Relaxed structures from a DFT study of interstitial O in amorphous In-Ga-Zn oxide (In:Ga:Zn = 4:2:3)

They can include metastable forms and reference structures, such as a clean host or a free molecule. Learned potentials proposed many of the starting structures, and made any amorphous part.

A periodic cell (Ga16In32O97Zn24, charge -2), relaxed in HSE06:
169
Lattice="12.9054 0 0 0 12.9054 0 0 0 12.9054" pbc="T T T"
O 9.453 1.62 0.022
O 11.129 4.044 0.015
Ga 11.378 5.869 0.024
O 11.238 8.984 0.048
O 11.894 12.007 0.064
O 2.15 12.222 0.099
O 8.667 10.537 0.281
O 0.232 6.546 0.443
O 2.505 4.295 0.652
In 9.116 8.386 0.675
In 6.462 10.419 0.697
In 11.294 1.006 0.822
O 6.583 1.045 0.935
O 5.178 6.293 0.936
In 0.31 8.714 0.856
O 10.034 6.549 1.107
O 7.063 8.4 1.081
O 0.507 1.257 1.204
Zn 6.27 2.976 1.151
O 2.355 8.952 1.349
In 10.738 10.742 1.301
O 3.384 1.81 1.391
O 4.551 11.772 1.403
Zn 8.363 0.622 1.463
O 7.99 3.866 1.511
Ga 3.096 12.896 1.481
Zn 1.564 2.867 1.558
Zn 3.914 5.066 1.881
O 9.988 12.553 1.999
O 12.642 10.257 2.192
Zn 0.816 6.008 2.536
In 6.345 7.056 2.467
O 9.692 9.263 2.542
O 5.217 3.787 2.6
O 6.991 11.21 2.579
O 12.01 5.244 2.735
O 2.706 6.155 2.912
Ga 5.407 11.986 3.037
O 11.464 1.743 3.053
Zn 2.477 8.268 3.105
Zn 4.178 2.166 3.185
Ga 8.421 3.307 3.153
In 10.163 6.163 3.18
O 2.377 12.849 3.223
O 8.476 1.455 3.318
O 1.105 3.072 3.432
O 8.139 6.519 3.405
O 0.542 7.774 3.427
In 0.535 0.949 3.508
O 5.388 0.748 3.726
In 8.163 9.889 3.746
In 11.897 3.59 3.936
In 10.154 0.23 3.988
O 9.809 4.144 4.034
O 6.394 8.657 3.964
Ga 12.865 10.537 3.957
O 4.363 10.932 4.13
O 5.452 6.083 4.25
O 12.238 12.247 4.302
Zn 6.912 1.4 4.614
O 7.219 3.455 4.601
Ga 5.468 4.221 4.655
Ga 2.931 11.919 4.742
O 3.86 3.213 4.783
Zn 3.496 6.318 4.753
O 3.275 8.27 4.884
O 9.1 11.429 4.866
Ga 12.493 7.733 4.977
O 11.799 9.432 4.954
O 1.536 10.672 5.008
O 11.023 6.641 5.114
In 7.282 7.084 5.223
In 5.033 9.372 5.381
In 1.885 3.419 5.503
O 1.02 1.274 5.579
O 8.559 8.759 5.707
Zn 8.796 3.933 5.821
O 12.743 3.934 5.785
O 10.595 0.769 5.893
O 2.43 5.437 6.05
In 10.194 10.043 6.171
O 7.571 1.06 6.337
O 3.562 12.705 6.252
O 8.352 5.725 6.434
O 6.399 10.796 6.387
O 5.628 4.492 6.526
In 2.123 9.286 6.516
Zn 7.921 12.1 6.453
In 12.418 12.795 6.503
O 0.648 7.766 6.567
In 10.059 6.691 6.995
O 6.274 7.699 6.986
O 10.077 3.217 7.051
O 3.956 9.869 7.087
Zn 2.363 0.989 7.16
O 11.673 10.976 7.305
Zn 4.803 11.635 7.277
Ga 9.863 1.427 7.439
Ga 1.612 6.314 7.414
O 2.602 2.972 7.576
O 10.593 8.475 7.634
In 7.384 9.388 7.623
Zn 4.412 3.647 7.72
In 11.984 3.818 7.68
O 8.858 10.889 7.731
In 6.667 5.692 7.921
Zn 7.164 2.078 7.965
O 0.937 12.787 7.977
O 11.165 0.486 8.39
O 0.483 5.278 8.377
In 12.287 9.281 8.437
O 1.384 9.853 8.493
O 10.824 5.495 8.567
O 8.627 1.135 8.715
O 2.713 7.142 8.651
O 5.424 2.237 8.827
O 7.698 3.964 8.784
Zn 10.354 11.618 8.882
O 8.131 6.757 9.126
O 5.224 12.043 9.107
O 2.9 0.834 9.244
O 12.793 2.672 9.239
O 5.178 4.953 9.219
In 2.081 11.736 9.367
Zn 12.595 0.738 9.576
Ga 4.668 0.774 9.649
In 1.904 2.834 9.614
Ga 12.273 6.011 9.77
O 12.876 7.74 9.837
O 6.928 9.529 9.75
In 9.215 5.015 9.928
Zn 3.738 5.973 9.875
In 1.976 8.533 10.146
O 11.264 10.067 10.102
O 10.22 3.214 10.411
In 6.394 3.507 10.408
Ga 7.408 7.817 10.447
O 3.245 10.358 10.479
Zn 5.246 10.594 10.479
O 9.592 12.185 10.603
In 9.283 1.313 10.71
O 2.912 4.298 10.709
O 0.606 12.351 10.713
O 7.261 1.687 11.046
O 0.063 4.77 11.037
O 10.847 6.379 11.143
Zn 10.889 8.38 11.06
In 8.414 10.671 11.132
O 6.024 6.974 11.231
Ga 11.849 3.275 11.302
O 8.838 8.525 11.386
O 4.628 1.041 11.485
O 2.972 7.085 11.453
Zn 12.387 10.879 11.489
O 1.799 2.016 11.623
O 7.978 4.668 11.627
O 12.072 1.506 11.706
O 6.542 11.642 11.784
O 1.026 9.538 11.882
Ga 6.29 0.565 12.118
In 1.705 5.518 12.093
Ga 0.84 0.533 12.285
In 3.586 2.774 12.307
O 5.456 3.716 12.347
Zn 6.423 5.511 12.479
Zn 4.652 7.672 12.461
O 4.85 9.581 12.481
In 2.883 10.306 12.708
Zn 9.181 3.621 12.888
